Relaxed surfaces of AgNH4Zn2F6 (Pmn21)

Miller indices refer to the conventional cell with roughly a = 8.1 Å, b = 5.7 Å, c = 5.7 Å. A slab's termination, or an adsorbate's site, needn't be the most stable one. Unless it was free, the lattice is the bulk crystal's, which may come from another functional.

A (100) slab (4 Ag, 24 F, 16 H, 4 N and 8 Zn atoms), relaxed in r2SCAN with the first 26 atoms held:
56
Lattice="5.6502 0 0 0 5.6492 0 0 0 29.7783" pbc="T T F"
F 2.598 4.46 11.396
Zn 1.383 2.82 11.486
Zn 4.267 5.644 11.487
F 3.053 1.636 11.577
F 5.398 3.982 11.672
H 1.812 5.249 12.699
N 1.401 0.02 13.537
F 4.264 0.074 13.537
H 1.576 1.028 13.537
F 1.483 2.79 13.537
Ag 4.197 2.824 13.537
H 0.39 5.519 13.537
H 1.812 5.249 14.376
F 5.398 3.982 15.403
F 3.053 1.636 15.497
Zn 1.383 2.82 15.588
Zn 4.267 5.644 15.588
F 2.598 4.46 15.679
F 0.252 1.158 15.773
H 3.838 2.425 16.801
Ag 1.453 0 17.639
H 5.26 2.694 17.639
N 4.249 2.845 17.639
F 1.387 2.899 17.639
H 4.074 3.852 17.639
F 4.168 5.615 17.639
F 2.9 1.513 7.304
F 5.601 4.215 7.269
F 2.729 4.362 7.324
F 0.112 1.331 7.419
Zn 4.249 0.008 7.454
Zn 1.405 2.869 7.452
H 3.857 2.453 8.515
Ag 1.425 0.011 9.261
H 5.236 2.708 9.426
N 4.224 2.84 9.388
H 4.028 3.842 9.431
F 4.125 5.622 9.45
F 1.384 2.927 9.45
H 3.792 2.377 10.195
F 0.266 1.142 11.235
H 3.819 2.402 18.454
F 0.193 1.163 19.526
F 2.917 1.505 19.558
Zn 1.363 2.794 19.711
F 2.566 4.438 19.68
Zn 4.23 5.614 19.701
F 5.388 3.965 19.957
H 1.667 5.3 21.001
Ag 4.083 2.657 21.411
F 4.257 0.259 21.691
F 1.696 2.704 21.709
N 1.305 0.044 21.88
H 1.573 1.049 21.929
H 0.266 5.639 21.88
H 1.711 5.152 22.634

A (210) slab (8 Ag, 48 F, 32 H, 8 N and 16 Zn atoms), relaxed in r2SCAN:
112
Lattice="5.6492 0 0 0 13.9637 0 0 0 27.5562" pbc="T T F"
F 0.084 8.512 6.679
H 0.245 5.341 7.008
F 4.902 1.171 7.225
H 0.022 7.012 7.159
N 5.486 6.069 7.583
H 4.456 5.959 7.696
F 2.84 6.088 8.138
F 2.328 12.796 8.055
Ag 0.051 13.099 8.122
Zn 0.022 9.531 8.184
Zn 5.632 2.495 8.283
F 1.532 3.54 8.289
H 3.184 1.066 8.383
H 0.272 6.009 8.511
F 4.555 10.997 8.651
F 1.756 10.049 8.885
F 4.345 3.674 9.085
N 2.945 1.168 9.371
H 1.93 1.105 9.518
Zn 2.66 4.734 9.542
Zn 2.799 11.682 9.537
Ag 2.715 7.956 9.566
F 5.262 8.234 9.636
H 3.264 2.066 9.733
F 0.265 1.275 9.803
H 3.39 0.392 9.887
F 1.013 5.715 10.225
F 1.265 12.689 10.541
F 4.106 13.007 10.506
F 3.942 5.973 10.613
H 0.185 9.653 10.798
H 0.408 11.32 10.909
F 2.485 3.47 11.151
Zn 5.539 7.012 11.306
N 5.602 10.494 11.319
F 2.894 10.585 11.291
H 4.583 10.61 11.326
Zn 5.638 0.047 11.406
Ag 5.544 3.665 11.406
F 1.541 8.105 11.763
F 4.417 1.535 12.042
H 3.133 5.912 12.032
F 1.636 0.833 12.239
H 0.294 10.382 12.28
F 4.396 8.219 12.44
Zn 2.765 2.342 12.857
F 0.004 5.711 12.879
H 1.7 5.666 12.884
Zn 2.754 9.293 12.874
Ag 2.76 12.702 12.862
N 2.711 5.814 12.964
F 5.331 12.841 13.03
H 3.146 5.022 13.443
H 2.867 6.669 13.498
F 1.195 3.37 13.677
F 1.192 10.341 13.697
F 4.019 3.612 13.879
F 4.017 10.604 13.859
H 0.043 0.313 14.059
H 0.321 1.96 14.113
F 2.506 8.104 14.526
N 5.536 1.167 14.592
F 2.828 1.271 14.677
H 4.525 1.316 14.672
Zn 5.59 4.639 14.699
Ag 5.584 8.244 14.695
Zn 5.578 11.653 14.682
F 1.571 12.727 15.116
F 4.461 6.149 15.317
H 3.118 10.563 15.277
H 0.308 1.07 15.525
F 1.592 5.447 15.514
F 4.366 12.841 15.793
Ag 2.719 3.317 16.15
Zn 2.813 6.935 16.15
H 1.758 10.335 16.231
N 2.777 10.451 16.238
Zn 2.714 13.934 16.25
F 0.069 10.36 16.265
F 5.309 3.512 16.405
H 3.233 9.625 16.648
H 3.01 11.293 16.758
F 1.118 1.009 16.943
F 4.09 8.257 17.015
F 1.282 7.939 17.05
F 3.837 1.267 17.331
H 0.566 6.59 17.669
H 0.439 4.916 17.823
F 3.09 5.706 17.754
F 2.438 12.711 17.92
Zn 5.484 2.247 18.014
H 4.755 5.877 18.039
Zn 5.624 9.263 18.019
Ag 5.539 12.989 17.99
N 0.12 5.814 18.185
F 1.521 3.308 18.471
F 4.58 10.897 18.671
F 1.731 9.948 18.906
H 3.097 0.973 19.046
H 0.36 5.916 19.173
F 4.357 3.441 19.268
Zn 2.807 4.487 19.273
F 0.016 0.894 19.418
Ag 2.875 7.847 19.435
Zn 2.846 11.414 19.372
F 5.153 8.15 19.501
H 1.631 1.023 19.86
N 2.661 0.912 19.973
F 2.077 5.811 20.331
H 2.846 13.933 20.397
H 3.069 1.64 20.548
F 2.908 12.434 20.878
